Relaxed point defects in MgZr4O9 (C2/m)

Each is one defect in a periodic cell, named by the atoms that it adds and removes. Nearby atoms may have rearranged, and its site needn't be the most stable one. Unless it was free, the lattice is the bulk crystal's, which may come from another functional.

O in place of one Mg atom (Mg7O73Zr32, charge -2), loosely relaxed in r2SCAN:
112
Lattice="-0.1348 -6.8468 5.9769 0.1348 -6.8468 -5.9769 16.1431 -5.1351 -0.0255" pbc="T T T"
Zr 9.604 -10.278 -5.296
O 5.473 -8.568 -4.988
O 12.782 -10.237 -4.922
Zr 3.361 -8.555 -4.922
O 10.445 -8.557 -4.569
Zr 13.715 -11.984 -4.156
O 15.632 -11.975 -4.239
O 4.048 -10.287 -3.586
Zr 6.121 -10.272 -3.589
Zr 6.153 -6.845 -3.578
O 4.11 -6.845 -3.522
O 2.061 -8.533 -3.286
O 2.063 -5.148 -3.286
O 9.295 -10.28 -3.135
O 9.272 -6.852 -3.149
Mg 16.206 -13.623 -3.039
Mg 16.207 -10.339 -3.046
O 6.968 -11.985 -2.855
O 6.991 -8.564 -2.842
O 14.229 -13.721 -2.73
O 14.234 -10.243 -2.727
Zr 10.177 -11.982 -2.386
O 12.248 -11.983 -2.365
Zr 10.142 -8.563 -2.398
O 12.204 -8.577 -2.411
Zr 2.585 -10.251 -1.895
Zr 2.605 -6.843 -1.914
Zr 2.583 -3.428 -1.902
O 0.58 -10.193 -1.773
O 0.59 -6.84 -1.767
O 0.572 -3.464 -1.793
O 5.819 -13.694 -1.421
O 5.821 -10.264 -1.422
O 5.837 -6.844 -1.407
Zr 12.974 -13.708 -1.103
O 3.476 -11.946 -1.103
Zr 12.975 -10.267 -1.108
Zr 12.916 -6.845 -1.096
O 10.83 -13.698 -0.993
O 10.83 -10.268 -0.995
O 3.432 -8.55 -1.038
O 10.802 -6.843 -1.01
O 3.426 -5.131 -1.036
O 8.76 -15.41 -0.73
Zr 6.674 -11.981 -0.696
O 8.763 -11.977 -0.742
Zr 6.675 -8.557 -0.675
O 8.763 -8.557 -0.727
Zr 6.678 -5.134 -0.671
O 8.763 -5.141 -0.716
O 13.988 -15.459 -0.407
O 14.091 -11.988 -0.359
O 14.014 -8.522 -0.402
O 13.761 -5.139 -0.39
Mg 0.017 -10.872 -0.065
Mg 16.138 -8.11 -0.07
Mg 0.02 -6.872 0.046
O 2.425 -13.685 0.373
O 2.147 -10.305 0.365
O 2.101 -6.847 0.374
O 2.117 -3.388 0.362
O 7.377 -13.691 0.705
Zr 9.463 -13.697 0.663
O 7.372 -10.261 0.715
Zr 9.461 -10.269 0.664
O 7.372 -6.847 0.735
Zr 9.463 -6.843 0.682
O 7.378 -3.431 0.725
O 12.722 -13.687 1.015
O 5.345 -11.969 0.992
O 12.719 -10.282 1.011
O 5.302 -8.549 0.988
O 12.653 -6.893 1.049
O 5.301 -5.141 0.986
Zr 3.24 -11.978 1.057
Zr 3.165 -8.559 1.094
Zr 3.163 -5.133 1.093
O 10.301 -11.984 1.397
O 10.311 -8.562 1.408
O 10.332 -5.137 1.418
O 15.571 -15.476 1.67
O 15.561 -8.51 1.705
Zr 13.551 -15.422 1.855
Zr 13.57 -11.981 1.897
O 15.611 -11.978 1.859
Zr 13.537 -8.553 1.868
Zr 5.994 -10.265 2.391
O 3.92 -10.244 2.403
O 3.88 -6.842 2.401
Zr 5.95 -6.846 2.388
O 1.867 -8.534 2.703
O 1.866 -5.149 2.698
O 9.142 -10.269 2.828
O 9.164 -6.839 2.843
Mg 16.045 -13.823 2.919
Mg 16.043 -10.12 2.929
O 6.861 -11.974 3.138
O 6.844 -8.552 3.124
O 14.08 -13.727 3.225
O 14.07 -10.248 3.232
O 12.054 -11.99 3.496
Zr 9.992 -11.986 3.564
Zr 10.003 -8.556 3.576
O 12.063 -8.546 3.56
Zr 2.349 -6.832 4.165
O 5.69 -10.272 4.56
O 0.373 -7.511 4.684
O 0.385 -6.002 4.728
Zr 12.771 -10.284 4.885
O 3.322 -8.58 4.879
O 10.662 -10.281 4.966
Zr 6.538 -8.555 5.287

O in place of one Mg atom (Mg7O73Zr32, charge -4), loosely relaxed in r2SCAN:
112
Lattice="-0.1348 -6.8468 5.9769 0.1348 -6.8468 -5.9769 16.1431 -5.1351 -0.0255" pbc="T T T"
Zr 9.588 -10.304 -5.301
O 5.459 -8.59 -4.997
O 12.772 -10.253 -4.937
Zr 3.308 -8.598 -4.91
O 10.438 -8.59 -4.566
Zr 13.696 -11.999 -4.155
O 15.602 -11.941 -4.167
O 4.025 -10.299 -3.608
Zr 6.061 -10.304 -3.588
Zr 6.103 -6.883 -3.585
O 4.078 -6.902 -3.532
O 2.089 -5.113 -3.352
O 1.957 -8.551 -3.297
O 9.297 -10.304 -3.136
O 9.286 -6.883 -3.143
Mg 0.069 -5.068 -3.066
Mg 16.154 -13.442 -2.935
O 6.975 -12.013 -2.857
O 6.977 -8.596 -2.859
O 14.187 -13.724 -2.723
O 14.184 -10.231 -2.735
Zr 10.149 -12.012 -2.398
O 12.198 -12.001 -2.413
Zr 10.134 -8.59 -2.392
O 12.187 -8.583 -2.386
Zr 2.585 -3.465 -1.956
Zr 2.538 -6.874 -1.877
Zr 2.299 -10.299 -1.809
O 0.574 -3.415 -1.792
O 0.612 -6.33 -1.682
O 5.83 -13.733 -1.42
O 0.686 -11.368 -1.378
O 5.852 -10.302 -1.425
O 5.846 -6.875 -1.413
Zr 12.925 -13.726 -1.108
O 3.477 -11.932 -1.129
Zr 12.968 -10.302 -1.094
O 3.471 -8.589 -1.081
Zr 12.943 -6.888 -1.068
O 3.463 -5.166 -1.069
O 10.806 -13.734 -1.01
O 10.821 -10.303 -0.991
O 0.609 -8.809 -1.043
O 10.805 -6.872 -0.992
O 8.769 -15.447 -0.731
Zr 6.666 -12.018 -0.698
O 8.765 -12.022 -0.741
Zr 6.666 -8.591 -0.695
O 8.764 -8.588 -0.737
Zr 6.671 -5.169 -0.673
O 8.766 -5.161 -0.721
O 13.944 -15.436 -0.411
O 13.924 -12.034 -0.4
O 14.059 -8.596 -0.368
O 13.764 -5.168 -0.374
Mg 16.018 -15.437 -0.119
Mg 0.174 -7.196 -0.044
Mg 0.058 -3.358 0.039
O 2.378 -13.729 0.334
O 2.259 -10.304 0.414
O 2.19 -6.882 0.369
O 2.1 -3.456 0.354
O 7.389 -13.741 0.712
Zr 9.455 -13.73 0.666
O 7.393 -10.31 0.702
Zr 9.46 -10.307 0.659
O 7.392 -6.87 0.72
Zr 9.46 -6.878 0.673
O 7.382 -3.45 0.733
O 12.634 -13.733 1.034
Zr 3.226 -12.008 1.004
O 5.367 -12.04 0.979
O 12.701 -10.287 1.033
Zr 3.225 -8.602 1.027
O 5.372 -8.588 0.978
O 5.335 -5.159 0.983
O 12.687 -6.949 1.054
Zr 3.174 -5.162 1.082
O 10.301 -12.016 1.397
O 10.294 -8.597 1.406
O 10.316 -5.168 1.407
O 15.508 -15.402 1.719
O 15.527 -12.112 1.68
Zr 13.524 -12.031 1.845
O 15.605 -8.552 1.841
Zr 13.514 -15.43 1.891
Zr 13.624 -8.597 1.909
O 4.012 -10.303 2.399
Zr 6.023 -10.305 2.388
O 3.949 -6.879 2.385
Zr 5.974 -6.882 2.383
O 1.951 -8.672 2.629
O 1.867 -5.232 2.611
O 9.144 -10.307 2.828
O 9.16 -6.877 2.835
Mg -0.057 -8.659 2.994
O 6.868 -12.025 3.133
Mg 16.07 -10.673 3.08
O 6.868 -8.585 3.135
O 14.057 -13.729 3.249
O 14.079 -10.373 3.233
O 12.037 -12.027 3.52
Zr 9.997 -12.018 3.576
Zr 10.006 -8.596 3.57
O 12.063 -8.607 3.55
Zr 2.398 -6.884 4.128
O 0.506 -7.183 4.174
O 5.723 -10.307 4.561
Zr 12.79 -10.316 4.881
O 3.339 -8.652 4.897
O 10.665 -10.309 4.968
Zr 6.532 -8.594 5.299

O in place of one Mg atom (Mg7O73Zr32, charge +1, atomic moments summing to 0.9 μB), loosely relaxed in r2SCAN:
112
Lattice="-0.1348 -6.8468 5.9769 0.1348 -6.8468 -5.9769 16.1431 -5.1351 -0.0255" pbc="T T T"
Zr 9.616 -10.273 -5.318
O 5.438 -8.585 -4.99
O 12.789 -10.232 -4.92
Zr 3.344 -8.644 -4.82
O 10.472 -8.558 -4.576
O 15.971 -11.978 -4.394
Zr 13.62 -11.982 -4.164
O 3.984 -6.852 -3.68
O 4.037 -10.286 -3.603
Zr 6.161 -10.279 -3.614
Zr 6.128 -6.849 -3.618
O 9.289 -10.277 -3.156
O 2.051 -8.604 -3.231
O 9.287 -6.854 -3.161
O 2.048 -5.091 -3.232
Mg 0.099 -8.669 -2.953
O 7 -11.99 -2.866
O 6.983 -8.559 -2.865
Mg 0.086 -5.049 -2.933
O 14.293 -13.595 -2.797
O 14.274 -10.358 -2.78
Zr 10.153 -11.986 -2.408
O 12.251 -11.989 -2.434
Zr 10.154 -8.566 -2.412
O 12.256 -8.595 -2.409
Zr 2.613 -10.298 -1.867
Zr 2.582 -6.846 -1.917
Zr 2.61 -3.4 -1.871
O 0.601 -10.3 -1.751
O 0.573 -6.853 -1.819
O 0.598 -3.412 -1.759
O 5.787 -6.849 -1.461
O 5.798 -13.697 -1.448
O 5.789 -10.284 -1.447
Zr 12.981 -13.694 -1.12
Zr 12.971 -10.282 -1.12
O 3.432 -8.558 -1.056
Zr 12.929 -6.845 -1.091
O 3.432 -5.135 -1.056
O 10.858 -13.687 -1.014
O 3.365 -12.069 -0.977
O 10.852 -10.286 -1.016
O 10.83 -6.86 -1.025
O 8.774 -15.396 -0.741
Zr 6.684 -11.986 -0.702
O 8.768 -11.99 -0.743
Zr 6.676 -8.562 -0.71
O 8.768 -8.567 -0.747
Zr 6.675 -5.137 -0.709
O 8.766 -5.139 -0.74
O 14.052 -15.429 -0.404
O 14.083 -11.987 -0.376
O 14.05 -8.552 -0.399
O 13.824 -5.137 -0.32
Mg 16.129 -15.702 -0.009
Mg 16.139 -12.011 -0.029
Mg 16.113 -8.379 -0.018
O 2.093 -6.85 0.347
O 0.381 -13.248 0.428
O 2.126 -10.264 0.37
O 2.113 -3.44 0.372
O 1.793 -13.622 0.475
O 7.359 -13.696 0.7
Zr 9.475 -13.696 0.657
O 7.371 -10.269 0.688
Zr 9.475 -10.271 0.654
O 7.369 -6.852 0.684
Zr 9.476 -6.851 0.656
O 7.378 -3.427 0.691
O 12.733 -13.691 1.003
O 5.306 -11.961 0.99
O 12.73 -10.282 1.008
O 5.303 -8.557 0.975
O 5.303 -5.143 0.975
Zr 3.214 -11.906 1.144
Zr 3.201 -8.551 1.054
O 12.659 -6.892 1.056
Zr 3.199 -5.15 1.053
O 10.333 -11.983 1.395
O 10.337 -8.564 1.399
O 10.353 -5.138 1.392
O 15.558 -15.428 1.766
O 15.607 -11.991 1.804
O 15.561 -8.563 1.768
Zr 13.53 -15.398 1.876
Zr 13.54 -11.987 1.907
Zr 13.529 -8.575 1.874
O 3.905 -10.252 2.386
Zr 6.025 -10.265 2.366
O 3.895 -6.849 2.361
Zr 6.022 -6.85 2.36
O 1.908 -8.555 2.719
O 1.906 -5.143 2.714
O 9.148 -10.266 2.817
O 9.159 -6.846 2.817
Mg 16.052 -13.769 2.953
Mg 16.052 -10.217 2.953
O 6.851 -11.985 3.114
O 6.867 -8.555 3.113
O 14.09 -13.697 3.245
O 14.09 -10.281 3.245
O 12.086 -11.988 3.539
Zr 9.999 -11.984 3.557
Zr 10.022 -8.554 3.563
O 12.127 -8.524 3.562
Zr 2.487 -6.841 3.971
O 0.386 -6.859 4.093
O 5.655 -10.259 4.536
O 10.696 -10.259 4.948
Zr 12.795 -10.28 4.885
O 3.191 -8.452 5.03
Zr 6.554 -8.556 5.276

O in place of one Mg atom (Mg7O73Zr32, charge -1, atomic moments summing to 0.8 μB), loosely relaxed in r2SCAN:
112
Lattice="-0.1348 -6.8468 5.9769 0.1348 -6.8468 -5.9769 16.1431 -5.1351 -0.0255" pbc="T T T"
Zr 9.602 -10.275 -5.295
O 5.474 -8.569 -4.991
O 12.765 -10.232 -4.908
Zr 3.367 -8.559 -4.931
O 10.453 -8.556 -4.561
O 15.681 -11.974 -4.212
Zr 13.562 -11.984 -4.125
O 4.044 -10.294 -3.596
Zr 6.124 -10.275 -3.593
Zr 6.155 -6.847 -3.579
O 4.103 -6.845 -3.528
O 2.056 -8.534 -3.299
O 2.056 -5.149 -3.298
O 9.295 -10.276 -3.133
O 9.282 -6.85 -3.138
Mg 0.079 -8.589 -2.992
Mg 0.079 -5.095 -2.994
O 6.974 -11.988 -2.857
O 6.996 -8.567 -2.845
O 14.237 -13.669 -2.747
O 14.238 -10.295 -2.745
Zr 10.142 -11.983 -2.378
O 12.23 -11.984 -2.372
Zr 10.142 -8.563 -2.392
O 12.224 -8.58 -2.402
Zr 2.605 -10.257 -1.906
Zr 2.598 -6.844 -1.948
Zr 2.604 -3.426 -1.91
O 0.587 -10.194 -1.785
O 0.529 -6.839 -1.845
O 0.58 -3.465 -1.795
O 5.814 -13.696 -1.426
O 5.818 -10.265 -1.426
O 5.84 -6.845 -1.412
Zr 12.968 -13.707 -1.096
O 3.478 -11.948 -1.109
Zr 12.967 -10.266 -1.098
O 3.425 -8.545 -1.053
Zr 12.926 -6.844 -1.087
O 3.421 -5.141 -1.052
O 10.838 -13.694 -0.989
O 10.837 -10.272 -0.99
O 10.822 -6.846 -1.005
O 8.771 -15.41 -0.727
Zr 6.668 -11.983 -0.697
O 8.765 -11.978 -0.731
Zr 6.677 -8.558 -0.679
O 8.773 -8.556 -0.721
Zr 6.68 -5.134 -0.677
O 8.777 -5.141 -0.714
O 14.007 -15.453 -0.399
O 14.075 -11.987 -0.365
O 14.019 -8.525 -0.396
O 13.813 -5.139 -0.306
Mg 0.018 -10.739 -0.054
Mg -0.001 -6.864 0.011
Mg 0.006 -3.047 -0.038
O 2.06 -6.847 0.326
O 2.424 -13.69 0.365
O 2.129 -10.303 0.353
O 2.113 -3.392 0.354
O 7.379 -13.693 0.704
Zr 9.462 -13.696 0.674
O 7.374 -10.261 0.715
Zr 9.46 -10.27 0.676
O 7.376 -6.847 0.732
Zr 9.462 -6.847 0.685
O 7.382 -3.433 0.72
O 12.725 -13.689 1.018
Zr 3.237 -11.977 1.047
O 5.34 -11.972 0.99
O 12.722 -10.28 1.017
O 5.297 -8.548 0.981
O 5.298 -5.143 0.979
Zr 3.16 -8.556 1.079
O 12.633 -6.893 1.065
Zr 3.16 -5.136 1.078
O 10.317 -11.984 1.41
O 10.321 -8.563 1.417
O 10.349 -5.137 1.424
O 15.557 -15.455 1.696
O 15.55 -8.517 1.717
O 15.603 -11.979 1.841
Zr 13.534 -15.409 1.872
Zr 13.573 -11.983 1.904
Zr 13.526 -8.561 1.877
Zr 5.993 -10.264 2.386
O 3.914 -10.242 2.387
O 3.868 -6.844 2.38
Zr 5.948 -6.847 2.38
O 1.864 -8.537 2.693
O 1.861 -5.153 2.689
O 9.154 -10.271 2.839
O 9.164 -6.844 2.845
Mg 16.049 -13.816 2.924
Mg 16.047 -10.131 2.933
O 6.864 -11.974 3.134
O 6.845 -8.551 3.12
O 14.081 -13.722 3.235
O 14.076 -10.25 3.237
O 12.089 -11.988 3.54
Zr 10.003 -11.985 3.575
Zr 10.008 -8.557 3.583
O 12.088 -8.542 3.573
Zr 2.357 -6.834 4.152
O 5.688 -10.273 4.554
O 0.366 -7.509 4.682
O 0.368 -6.044 4.73
Zr 12.788 -10.284 4.892
O 3.329 -8.582 4.871
O 10.686 -10.277 4.972
Zr 6.541 -8.556 5.282

O in place of one Mg atom (Mg7O73Zr32, charge -3, atomic moments summing to 0.9 μB), loosely relaxed in r2SCAN:
112
Lattice="-0.1348 -6.8468 5.9769 0.1348 -6.8468 -5.9769 16.1431 -5.1351 -0.0255" pbc="T T T"
Zr 9.592 -10.303 -5.295
O 5.457 -8.587 -4.994
O 12.771 -10.257 -4.924
Zr 3.324 -8.582 -4.922
O 10.445 -8.591 -4.557
Zr 13.688 -12.008 -4.15
O 15.6 -11.957 -4.202
O 4.028 -10.289 -3.591
Zr 6.079 -10.297 -3.585
Zr 6.121 -6.874 -3.585
O 4.081 -6.883 -3.542
O 1.989 -8.561 -3.303
O 2.081 -5.108 -3.339
O 9.293 -10.305 -3.131
Mg 16.203 -10.241 -3.073
O 9.279 -6.886 -3.139
Mg 16.161 -13.499 -3.023
O 6.975 -12.009 -2.855
O 6.979 -8.587 -2.854
O 14.188 -13.735 -2.733
O 14.197 -10.253 -2.719
Zr 10.15 -12.014 -2.393
O 12.204 -12.009 -2.396
Zr 10.135 -8.592 -2.385
O 12.199 -8.592 -2.372
Zr 2.587 -6.848 -1.903
Zr 2.586 -3.447 -1.945
Zr 2.393 -10.258 -1.842
O 0.575 -3.414 -1.773
O 0.624 -6.486 -1.742
O 5.815 -13.724 -1.419
O 0.655 -11.351 -1.398
O 5.849 -10.296 -1.424
O 5.837 -6.868 -1.412
Zr 12.928 -13.738 -1.11
O 3.473 -11.907 -1.135
Zr 12.969 -10.318 -1.087
O 0.551 -8.976 -1.132
O 3.469 -8.585 -1.09
Zr 12.938 -6.892 -1.06
O 3.459 -5.151 -1.069
O 10.81 -13.742 -1.004
O 10.822 -10.305 -0.988
O 10.805 -6.876 -0.99
O 8.764 -15.443 -0.726
Zr 6.67 -12.011 -0.696
O 8.763 -12.021 -0.736
Zr 6.67 -8.585 -0.691
O 8.762 -8.588 -0.731
Zr 6.676 -5.16 -0.673
O 8.764 -5.163 -0.717
O 13.953 -15.456 -0.398
O 13.962 -12.056 -0.403
O 13.757 -5.174 -0.366
O 14.071 -8.603 -0.349
Mg 0.119 -7.269 -0.083
Mg 15.973 -15.523 -0.049
Mg 0.046 -3.36 0.054
O 2.392 -13.706 0.321
O 2.248 -10.289 0.4
O 2.171 -6.892 0.353
O 2.113 -3.442 0.353
O 7.381 -13.731 0.712
Zr 9.457 -13.733 0.672
O 7.386 -10.301 0.708
Zr 9.461 -10.307 0.667
O 7.384 -6.868 0.723
Zr 9.462 -6.876 0.68
O 7.377 -3.448 0.733
O 12.648 -13.741 1.038
Zr 3.227 -11.992 1.021
O 5.354 -12.019 0.981
O 12.705 -10.306 1.032
Zr 3.217 -8.592 1.046
O 5.352 -8.579 0.979
O 5.322 -5.151 0.985
O 12.677 -6.959 1.057
Zr 3.176 -5.154 1.074
O 10.301 -12.019 1.401
O 10.296 -8.597 1.41
O 10.321 -5.167 1.414
O 15.542 -12.117 1.664
O 15.505 -15.411 1.766
Zr 13.499 -15.44 1.912
Zr 13.526 -12.042 1.857
Zr 13.603 -8.606 1.912
O 15.62 -8.572 1.869
O 3.987 -10.283 2.404
Zr 6.018 -10.296 2.389
O 3.934 -6.867 2.384
Zr 5.98 -6.873 2.384
O 1.885 -5.174 2.625
O 1.928 -8.63 2.656
O 9.139 -10.307 2.834
O 9.157 -6.878 2.84
Mg 16.064 -10.589 2.95
Mg -0.068 -8.632 3.02
O 6.866 -12.015 3.134
O 6.862 -8.576 3.133
O 14.079 -10.373 3.231
O 14.067 -13.719 3.264
O 12.037 -12.031 3.522
Zr 9.994 -12.02 3.577
Zr 10.003 -8.599 3.574
O 12.068 -8.613 3.551
Zr 2.447 -6.857 4.117
O 0.517 -7.034 4.156
O 5.717 -10.299 4.56
Zr 12.779 -10.329 4.886
O 3.342 -8.632 4.887
O 10.664 -10.309 4.973
Zr 6.535 -8.585 5.297

O in place of one Mg atom (Mg7O73Zr32, charge +3, atomic moments summing to 0.9 μB), loosely relaxed in r2SCAN:
112
Lattice="-0.1348 -6.8468 5.9769 0.1348 -6.8468 -5.9769 16.1431 -5.1351 -0.0255" pbc="T T T"
Zr 9.56 -10.272 -5.311
O 13.083 -10.46 -5.07
O 5.432 -8.566 -4.984
Zr 3.349 -8.559 -4.928
O 10.491 -8.575 -4.572
Zr 13.753 -11.981 -3.808
O 3.999 -10.316 -3.623
Zr 6.123 -10.278 -3.612
O 4.046 -6.845 -3.571
Zr 6.155 -6.846 -3.597
O 15.983 -11.977 -3.487
O 2.022 -8.557 -3.274
O 2.026 -5.132 -3.273
O 9.271 -6.842 -3.152
O 9.247 -10.277 -3.149
Mg 0.081 -8.866 -2.992
Mg 0.084 -4.82 -2.992
O 6.98 -11.993 -2.865
O 7.002 -8.565 -2.867
O 14.236 -13.756 -2.714
O 14.238 -10.202 -2.713
Zr 10.09 -11.978 -2.404
O 12.267 -11.981 -2.4
Zr 10.07 -8.566 -2.405
O 12.214 -8.576 -2.411
O 0.361 -6.846 -2.039
Zr 2.643 -6.848 -1.998
Zr 2.642 -10.273 -1.923
Zr 2.651 -3.424 -1.928
O 0.584 -10.353 -1.806
O 0.594 -3.332 -1.807
O 5.719 -13.691 -1.458
O 5.795 -10.269 -1.456
O 5.806 -6.847 -1.448
Zr 12.865 -6.966 -1.177
O 3.523 -11.915 -1.101
O 3.426 -8.546 -1.072
O 3.424 -5.151 -1.066
O 10.828 -13.672 -1.003
Zr 12.904 -13.687 -1.044
O 10.827 -10.285 -1.012
Zr 12.902 -10.273 -1.047
O 10.811 -6.882 -1.019
O 8.747 -15.393 -0.725
Zr 6.647 -11.983 -0.709
O 8.763 -11.978 -0.722
Zr 6.656 -8.564 -0.708
O 8.762 -8.567 -0.717
Zr 6.653 -5.128 -0.715
O 8.776 -5.131 -0.742
O 13.979 -15.365 -0.381
O 14.031 -11.98 -0.379
O 13.973 -8.591 -0.383
O 14.803 -5.014 -0.179
Mg 16.048 -11.973 -0.056
Mg 0.021 -10.425 -0.02
Mg 0.035 -3.244 -0.02
O 1.916 -6.847 0.16
O 2.372 -13.69 0.251
O 2.082 -10.282 0.347
O 2.085 -3.41 0.352
O 7.353 -13.689 0.68
Zr 9.444 -13.69 0.676
O 7.364 -10.271 0.699
Zr 9.451 -10.268 0.68
O 7.36 -6.837 0.69
Zr 9.435 -6.84 0.671
O 7.35 -3.429 0.687
O 12.946 -6.652 0.906
Zr 3.216 -11.977 1.046
O 5.3 -11.975 0.989
Zr 3.159 -8.564 1.046
O 5.279 -8.564 0.959
Zr 3.155 -5.129 1.05
O 5.274 -5.126 0.958
O 12.697 -13.682 1.072
O 12.685 -10.28 1.06
O 10.353 -11.982 1.439
O 10.368 -8.535 1.407
O 10.323 -5.131 1.415
O 15.511 -15.361 1.71
O 15.511 -8.588 1.703
Zr 13.486 -15.438 1.839
O 15.553 -11.976 1.801
Zr 13.483 -8.526 1.835
Zr 13.537 -11.976 1.94
O 3.869 -10.227 2.346
O 3.89 -6.844 2.289
Zr 6.001 -6.844 2.335
Zr 5.991 -10.261 2.36
O 1.887 -8.443 2.729
O 1.867 -5.269 2.744
O 9.149 -10.267 2.828
O 9.12 -6.838 2.83
Mg 16.067 -13.747 2.869
Mg 16.047 -10.205 2.886
O 6.859 -11.972 3.112
O 6.851 -8.544 3.108
O 14.084 -10.238 3.248
O 14.106 -13.694 3.287
Zr 9.99 -11.979 3.588
Zr 9.943 -8.545 3.578
O 12.08 -8.531 3.573
O 12.181 -11.979 3.728
Zr 2.691 -6.848 4.081
O 0.286 -6.847 4.359
O 5.655 -10.268 4.516
Zr 12.743 -10.148 4.796
O 3.387 -8.624 4.877
O 10.683 -10.226 4.964
Zr 6.501 -8.552 5.263
O 15.934 -12.309 5.588

O in place of one Zr atom (Mg8O73Zr31, charge +2), loosely relaxed in r2SCAN:
112
Lattice="-0.1348 -6.8468 5.9769 0.1348 -6.8468 -5.9769 16.1431 -5.1351 -0.0255" pbc="T T T"
Mg 0.191 -6.874 -5.911
Zr 9.63 -10.283 -5.289
O 5.543 -8.618 -5.031
Zr 3.501 -8.436 -4.974
O 12.87 -10.291 -4.888
O 10.503 -8.562 -4.561
O 15.766 -12.061 -4.119
Zr 13.701 -12.004 -4.039
O 1.805 -9.082 -3.817
O 4.124 -6.826 -3.842
Zr 6.18 -10.256 -3.616
O 4.032 -10.233 -3.633
Zr 6.184 -6.829 -3.625
O 1.987 -4.887 -3.532
Mg 16.118 -13.926 -3.09
O 9.304 -10.277 -3.134
O 9.305 -6.855 -3.139
Mg 0.106 -5.012 -3.058
O 7.013 -11.964 -2.851
O 7.03 -8.554 -2.864
O 14.234 -13.732 -2.698
O 14.315 -10.276 -2.709
Zr 10.161 -11.987 -2.388
O 12.283 -11.987 -2.365
Zr 10.162 -8.566 -2.396
O 12.266 -8.581 -2.388
O 2.228 -7.058 -2.055
Zr 2.637 -3.513 -2.117
Zr 2.611 -10.39 -1.976
O 0.589 -10.291 -1.779
O 0.854 -7.053 -1.821
O 0.632 -3.462 -1.683
O 5.756 -10.229 -1.453
O 2.804 -8.117 -1.479
O 5.813 -6.831 -1.471
O 5.839 -13.698 -1.435
Zr 12.954 -13.7 -1.071
O 3.468 -12.017 -1.098
Zr 12.968 -10.293 -1.101
Zr 12.932 -6.85 -1.057
O 10.856 -13.683 -0.994
O 10.867 -10.28 -1.002
O 10.852 -6.864 -0.993
O 8.799 -15.413 -0.726
Zr 6.703 -11.96 -0.71
O 8.794 -11.967 -0.724
O 8.813 -8.552 -0.722
Zr 6.715 -8.534 -0.721
O 8.797 -5.155 -0.723
Zr 6.707 -5.138 -0.706
O 3.114 -4.823 -0.72
O 14.033 -15.422 -0.354
O 14.201 -12 -0.432
O 13.981 -8.564 -0.375
O 14.1 -5.155 -0.3
Mg 16.037 -15.375 -0.064
Mg 15.949 -8.518 -0.021
Mg 0.073 -6.843 0.054
O 2.357 -10.1 0.159
O 2.127 -13.667 0.316
O 2.008 -6.854 0.601
O 7.402 -13.682 0.687
Zr 9.491 -13.691 0.685
Zr 9.503 -10.267 0.674
O 7.401 -10.223 0.673
O 7.393 -6.854 0.695
Zr 9.495 -6.857 0.683
O 7.408 -3.453 0.696
O 5.251 -8.486 0.873
O 1.71 -2.996 0.889
O 12.743 -13.677 1.043
Zr 3.275 -11.972 1.03
O 5.386 -11.904 0.957
O 12.723 -10.353 1.02
O 5.329 -5.154 0.993
Zr 3.189 -8.491 1.116
O 12.709 -6.844 1.073
Zr 3.254 -5.168 1.196
O 10.359 -11.982 1.429
O 10.408 -8.566 1.426
O 10.364 -5.146 1.431
O 15.585 -15.347 1.758
O 15.558 -12.005 1.804
O 15.411 -8.702 1.779
Zr 13.533 -15.4 1.921
Zr 13.408 -8.614 1.921
Zr 13.536 -12.004 1.965
Zr 6.062 -10.28 2.342
O 3.96 -10.234 2.327
O 3.92 -6.829 2.426
Zr 6.041 -6.827 2.364
O 1.912 -8.555 2.709
O 9.165 -10.266 2.836
O 9.163 -6.857 2.841
O 1.875 -5.13 2.775
Mg 16.071 -13.705 3.001
Mg 16.021 -10.322 2.988
O 6.91 -11.972 3.104
O 6.872 -8.55 3.074
O 14.11 -13.714 3.296
O 14.064 -10.319 3.307
Zr 10.009 -11.989 3.589
O 12.121 -12.008 3.635
Zr 10.012 -8.564 3.593
O 12.107 -8.578 3.641
Zr 2.456 -6.906 4.105
O 0.436 -6.889 4.22
O 5.699 -10.281 4.514
Zr 12.802 -10.299 4.942
O 3.252 -8.651 4.947
O 10.711 -10.292 4.991
Zr 6.592 -8.569 5.247
